Relaxed structures: P63/mmc MoSe2(0001) on Cmc21 Ag2GeS3(010)

8 cells of MoSe2(0001) on 1 of Ag2GeS3(010), with [11-20] along [001]; the film is strained by +2.1% and −2.9% in the plane and +0.5% along its normal. The learned potential PET-MAD placed the film on the substrate, for up to three pairs of terminations. DFT then relaxed up to 6 Å on each side of the interface, with the rest of the substrate held and the rest of the film rigid, and the same atoms of each slab alone.

The interface (28 Ag, 14 Ge, 32 Mo, 42 S and 64 Se atoms), relaxed in r2SCAN+rVV10:
180
Lattice="6.4303 0 0 0 11.7096 0 0 0 64" pbc="T T F"
S 1.327 0.003 7.718
S 0.581 4.074 7.986
S 0.574 7.641 7.989
Ge 3.257 0.003 8.584
Ag 2.877 3.694 8.694
Ag 2.874 8.009 8.69
S 4.384 1.795 8.96
S 4.378 9.916 8.957
Ge 0.153 5.856 9.13
Ag 0.551 1.867 9.283
S 4.197 5.855 9.337
Ag 0.548 9.848 9.283
Ag 3.241 1.854 11.228
Ag 3.248 9.854 11.231
S 1.04 5.859 11.281
Ge 3.373 5.855 11.456
S 0.777 1.86 11.763
S 0.781 9.85 11.763
S 3.93 4.009 12.473
S 3.93 7.701 12.473
Ge 0.181 0 12.713
S 4.275 0 12.845
Ag 6.422 4.053 12.796
Ag 6.422 7.657 12.796
S 1.06 0 14.821
Ag 3.207 4.053 14.87
Ag 3.207 7.657 14.87
Ge 3.397 0 14.954
S 0.715 4.009 15.193
S 0.715 7.701 15.193
S 3.93 1.846 15.971
S 3.93 9.864 15.971
Ge 0.181 5.855 16.21
Ag 6.422 1.802 16.293
S 4.275 5.855 16.343
Ag 6.422 9.908 16.293
S 1.06 5.855 18.318
Ag 3.207 1.802 18.368
Ag 3.207 9.908 18.368
Ge 3.397 5.855 18.451
S 0.715 1.846 18.69
S 0.715 9.864 18.69
S 3.93 4.009 19.468
S 3.93 7.701 19.468
Ge 0.181 0 19.708
S 4.275 0 19.84
Ag 6.422 4.053 19.791
Ag 6.422 7.657 19.791
S 1.06 0 21.816
Ge 3.397 0 21.949
Ag 3.207 4.053 21.865
Ag 3.207 7.657 21.865
S 0.715 4.009 22.188
S 0.715 7.701 22.188
S 3.93 1.846 22.966
S 3.93 9.864 22.966
Ge 0.181 5.855 23.205
Ag 6.422 1.802 23.288
S 4.275 5.855 23.338
Ag 6.422 9.908 23.288
S 1.06 5.855 25.313
Ag 3.207 1.802 25.363
Ge 3.397 5.855 25.446
Ag 3.207 9.908 25.363
S 0.699 1.841 25.704
S 0.699 9.864 25.703
S 4.051 3.988 26.346
S 4.044 7.721 26.35
Ge 0.144 11.707 26.728
S 4.238 -0.001 26.865
Ag 0.083 3.98 27.012
Ag 0.078 7.724 27.007
Ag 3.726 3.846 28.786
Ag 3.73 7.841 28.793
S 0.953 11.704 28.845
Ge 3.339 11.703 28.991
S 1.15 4.039 29.3
S 1.153 7.648 29.293
Ge 6.424 5.845 29.52
Ag 6.111 2.109 29.648
Ag 6.114 9.579 29.62
S 3.752 1.768 30.159
S 4.421 5.843 30.19
S 3.76 9.928 30.154
Se 3.076 0 33.132
Se 6.297 0.006 33.111
Se 1.477 2.936 33.13
Se 4.701 2.954 33.142
Se 1.479 8.783 33.128
Se 4.696 8.764 33.141
Se 3.067 5.863 33.16
Se 6.319 5.863 33.156
Mo 1.474 0.998 34.786
Mo 4.689 0.999 34.777
Mo 3.083 3.924 34.802
Mo 6.309 3.926 34.807
Mo 4.694 6.843 34.805
Mo 1.477 6.862 34.82
Mo 3.086 9.778 34.788
Mo 6.301 9.78 34.785
Se 3.085 0.007 36.443
Se 6.294 0.007 36.439
Se 1.48 2.922 36.46
Se 4.694 2.925 36.453
Se 3.086 5.857 36.47
Se 6.301 5.859 36.473
Se 1.477 8.806 36.459
Se 4.695 8.79 36.451
Se 1.476 0.989 39.659
Se 4.691 0.989 39.659
Se 3.083 3.916 39.659
Se 6.299 3.916 39.659
Se 1.476 6.844 39.659
Se 4.691 6.844 39.659
Se 3.083 9.771 39.659
Se 6.299 9.771 39.659
Mo 1.476 2.923 41.323
Mo 4.691 2.923 41.323
Mo 3.083 5.85 41.323
Mo 6.299 5.85 41.323
Mo 1.476 8.777 41.323
Mo 4.691 8.777 41.323
Mo 3.083 11.705 41.323
Mo 6.299 11.705 41.323
Se 1.475 0.989 42.988
Se 4.69 0.989 42.988
Se 3.083 3.916 42.988
Se 6.298 3.916 42.988
Se 1.475 6.844 42.988
Se 4.69 6.844 42.988
Se 3.083 9.771 42.988
Se 6.298 9.771 42.988
Se 1.473 2.925 46.253
Se 4.689 2.925 46.253
Se 3.081 5.853 46.253
Se 6.296 5.853 46.253
Se 1.473 8.78 46.253
Se 4.689 8.78 46.253
Se 3.081 11.707 46.253
Se 6.296 11.707 46.253
Mo 1.473 0.991 47.916
Mo 4.688 0.991 47.916
Mo 3.081 3.919 47.916
Mo 6.296 3.919 47.916
Mo 1.473 6.846 47.916
Mo 4.688 6.846 47.916
Mo 3.081 9.773 47.916
Mo 6.296 9.773 47.916
Se 1.474 2.924 49.579
Se 4.69 2.924 49.579
Se 3.082 5.852 49.579
Se 6.297 5.852 49.579
Se 1.474 8.779 49.579
Se 4.69 8.779 49.579
Se 3.082 11.707 49.579
Se 6.297 11.707 49.579
Se 1.469 1.014 52.881
Se 4.685 1.014 52.881
Se 3.077 3.941 52.881
Se 6.292 3.941 52.881
Se 1.469 6.868 52.881
Se 4.685 6.868 52.881
Se 3.077 9.796 52.881
Se 6.292 9.796 52.881
Mo 3.077 0.02 54.536
Mo 6.292 0.02 54.536
Mo 1.469 2.947 54.536
Mo 4.685 2.947 54.536
Mo 3.077 5.875 54.536
Mo 6.292 5.875 54.536
Mo 1.469 8.802 54.536
Mo 4.685 8.802 54.536
Se 1.47 1.014 56.196
Se 4.685 1.014 56.196
Se 3.078 3.942 56.196
Se 6.293 3.942 56.196
Se 1.47 6.869 56.196
Se 4.685 6.869 56.196
Se 3.078 9.796 56.196
Se 6.293 9.796 56.196

The strained slab of P63/mmc MoSe2(0001) alone (32 Mo and 64 Se atoms), relaxed in r2SCAN+rVV10:
96
Lattice="6.4303 0 0 0 11.7096 0 0 0 38.4" pbc="T T F"
Se 1.473 2.925 7.64
Se 4.689 2.925 7.64
Se 3.081 5.852 7.64
Se 6.296 5.852 7.64
Se 1.473 8.779 7.64
Se 4.688 8.779 7.64
Se 3.081 11.707 7.64
Se 6.296 11.707 7.64
Mo 1.473 0.989 9.299
Mo 4.689 0.989 9.299
Mo 3.081 3.916 9.299
Mo 6.296 3.917 9.299
Mo 1.473 6.844 9.299
Mo 4.689 6.844 9.299
Mo 3.081 9.771 9.299
Mo 6.296 9.771 9.299
Se 1.473 2.925 10.96
Se 4.688 2.925 10.96
Se 3.081 5.852 10.96
Se 6.296 5.852 10.96
Se 1.473 8.779 10.96
Se 4.688 8.779 10.96
Se 3.081 11.707 10.96
Se 6.296 11.707 10.96
Se 1.473 1.024 14.24
Se 4.688 1.024 14.24
Se 3.081 3.952 14.24
Se 6.296 3.952 14.24
Se 1.473 6.879 14.24
Se 4.688 6.879 14.24
Se 3.081 9.807 14.24
Se 6.296 9.807 14.24
Mo 3.08 0.031 15.905
Mo 6.296 0.031 15.905
Mo 1.473 2.958 15.905
Mo 4.688 2.958 15.905
Mo 3.08 5.886 15.905
Mo 6.296 5.886 15.905
Mo 1.473 8.813 15.905
Mo 4.688 8.813 15.905
Se 1.472 1.025 17.569
Se 4.687 1.025 17.569
Se 3.08 3.952 17.569
Se 6.295 3.952 17.569
Se 1.472 6.88 17.569
Se 4.687 6.88 17.569
Se 3.08 9.807 17.569
Se 6.295 9.807 17.569
Se 3.078 0.033 20.834
Se 6.293 0.033 20.834
Se 1.47 2.961 20.834
Se 4.686 2.961 20.834
Se 3.078 5.888 20.834
Se 6.293 5.888 20.834
Se 1.47 8.816 20.834
Se 4.686 8.816 20.834
Mo 1.47 1.027 22.497
Mo 4.685 1.027 22.497
Mo 3.078 3.954 22.497
Mo 6.293 3.954 22.497
Mo 1.47 6.882 22.497
Mo 4.685 6.882 22.497
Mo 3.078 9.809 22.497
Mo 6.293 9.809 22.497
Se 3.079 0.033 24.16
Se 6.294 0.033 24.16
Se 1.472 2.96 24.16
Se 4.687 2.96 24.16
Se 3.079 5.888 24.16
Se 6.294 5.888 24.16
Se 1.472 8.815 24.16
Se 4.687 8.815 24.16
Se 1.467 1.049 27.463
Se 4.682 1.049 27.463
Se 3.074 3.977 27.463
Se 6.289 3.977 27.463
Se 1.467 6.904 27.463
Se 4.682 6.904 27.463
Se 3.074 9.832 27.463
Se 6.289 9.832 27.463
Mo 3.074 0.056 29.117
Mo 6.289 0.056 29.117
Mo 1.467 2.983 29.117
Mo 4.682 2.983 29.117
Mo 3.074 5.91 29.117
Mo 6.289 5.91 29.117
Mo 1.467 8.838 29.117
Mo 4.682 8.838 29.117
Se 1.467 1.05 30.777
Se 4.683 1.05 30.777
Se 3.075 3.977 30.777
Se 6.29 3.977 30.777
Se 1.467 6.905 30.777
Se 4.683 6.905 30.777
Se 3.075 9.832 30.777
Se 6.29 9.832 30.777
